Relaxed crystal structures

Li4BeTeBr4 (P3m1), relaxed in r2SCAN:
{"group": "P3m1", "cell": {"a": 4.07, "c": 17.029}, "sites": [["Te", "1a", 0, 0, 0], ["Be", "1b", "1/3", "2/3", 0.042], ["Br", "1b", "1/3", "2/3", 0.1817], ["Li", "1a", 0, 0, 0.2322], ["Br", "1a", 0, 0, 0.3792], ["Li", "1b", "1/3", "2/3", 0.4333], ["Br", "1b", "1/3", "2/3", 0.5801], ["Li", "1c", "2/3", "1/3", 0.6344], ["Br", "1c", "2/3", "1/3", 0.7813], ["Li", "1a", 0, 0, 0.8356]]}

Li4BeTeBr4 (P3m1), relaxed in r2SCAN:
{"group": "P3m1", "cell": {"a": 3.931, "c": 16.028}, "sites": [["Te", "1a", 0, 0, 0], ["Be", "1b", "1/3", "2/3", 0.0558], ["Br", "1b", "1/3", "2/3", 0.194], ["Li", "1c", "2/3", "1/3", 0.2786], ["Br", "1a", 0, 0, 0.3847], ["Li", "1b", "1/3", "2/3", 0.4769], ["Br", "1c", "2/3", "1/3", 0.581], ["Li", "1a", 0, 0, 0.6732], ["Br", "1b", "1/3", "2/3", 0.7774], ["Li", "1c", "2/3", "1/3", 0.8674]]}

Li3BeTeBr3 (P3m1), relaxed in r2SCAN:
{"group": "P3m1", "cell": {"a": 4.061, "c": 13.636}, "sites": [["Te", "1a", 0, 0, 0], ["Be", "1b", "1/3", "2/3", 0.0529], ["Br", "1b", "1/3", "2/3", 0.227], ["Li", "1a", 0, 0, 0.2912], ["Br", "1a", 0, 0, 0.4743], ["Li", "1b", "1/3", "2/3", 0.5431], ["Br", "1b", "1/3", "2/3", 0.726], ["Li", "1a", 0, 0, 0.7948]]}

Li4BeTeI4 (P3m1), relaxed in r2SCAN:
{"group": "P3m1", "cell": {"a": 4.155, "c": 17.443}, "sites": [["Te", "1a", 0, 0, 0], ["Be", "1b", "1/3", "2/3", 0.0468], ["I", "1b", "1/3", "2/3", 0.1867], ["Li", "1c", "2/3", "1/3", 0.2756], ["I", "1a", 0, 0, 0.3828], ["Li", "1b", "1/3", "2/3", 0.4792], ["I", "1c", "2/3", "1/3", 0.5845], ["Li", "1a", 0, 0, 0.6809], ["I", "1b", "1/3", "2/3", 0.7864], ["Li", "1c", "2/3", "1/3", 0.8806]]}

Li2BeTeBr2 (P63mc), relaxed in r2SCAN:
{"group": "P6_3mc", "cell": {"a": 4.046, "c": 20.475}, "sites": [["Te", "2b", "1/3", "2/3", 0], ["Be", "2b", "1/3", "2/3", 0.5359], ["Br", "2b", "1/3", "2/3", 0.6511], ["Li", "2b", "1/3", "2/3", 0.1955], ["Br", "2b", "1/3", "2/3", 0.3167], ["Li", "2b", "1/3", "2/3", 0.8642]]}

Li2BeTeBr2 (R3m), relaxed in r2SCAN:
{"group": "R3m", "cell": {"a": 4.046, "c": 30.696}, "sites": [["Te", "3a", 0, 0, 0], ["Be", "3a", 0, 0, 0.6906], ["Br", "3a", 0, 0, 0.7675], ["Li", "3a", 0, 0, 0.1304], ["Br", "3a", 0, 0, 0.2113], ["Li", "3a", 0, 0, 0.9095]]}

Li2BeTeBr2 (P3m1), relaxed in r2SCAN:
{"group": "P3m1", "cell": {"a": 4.042, "c": 20.433}, "sites": [["Te", "1a", 0, 0, 0], ["Be", "1b", "1/3", "2/3", 0.0363], ["Te", "1b", "1/3", "2/3", 0.1613], ["Be", "1c", "2/3", "1/3", 0.1969], ["Br", "1c", "2/3", "1/3", 0.3123], ["Li", "1b", "1/3", "2/3", 0.3574], ["Br", "1b", "1/3", "2/3", 0.4786], ["Li", "1c", "2/3", "1/3", 0.5263], ["Br", "1c", "2/3", "1/3", 0.6473], ["Li", "1b", "1/3", "2/3", 0.6949], ["Br", "1b", "1/3", "2/3", 0.8161], ["Li", "1a", 0, 0, 0.8639]]}

Li2BeTeBr2 (R3m), relaxed in r2SCAN:
{"group": "R3m", "cell": {"a": 3.951, "c": 57.797}, "sites": [["Te", "3a", 0, 0, 0], ["Be", "3a", 0, 0, 0.682], ["Te", "3a", 0, 0, 0.7244], ["Be", "3a", 0, 0, 0.4054], ["Br", "3a", 0, 0, 0.4438], ["Li", "3a", 0, 0, 0.1341], ["Br", "3a", 0, 0, 0.8298], ["Li", "3a", 0, 0, 0.5223], ["Br", "3a", 0, 0, 0.2174], ["Li", "3a", 0, 0, 0.9099], ["Br", "3a", 0, 0, 0.6051], ["Li", "3a", 0, 0, 0.2969]]}
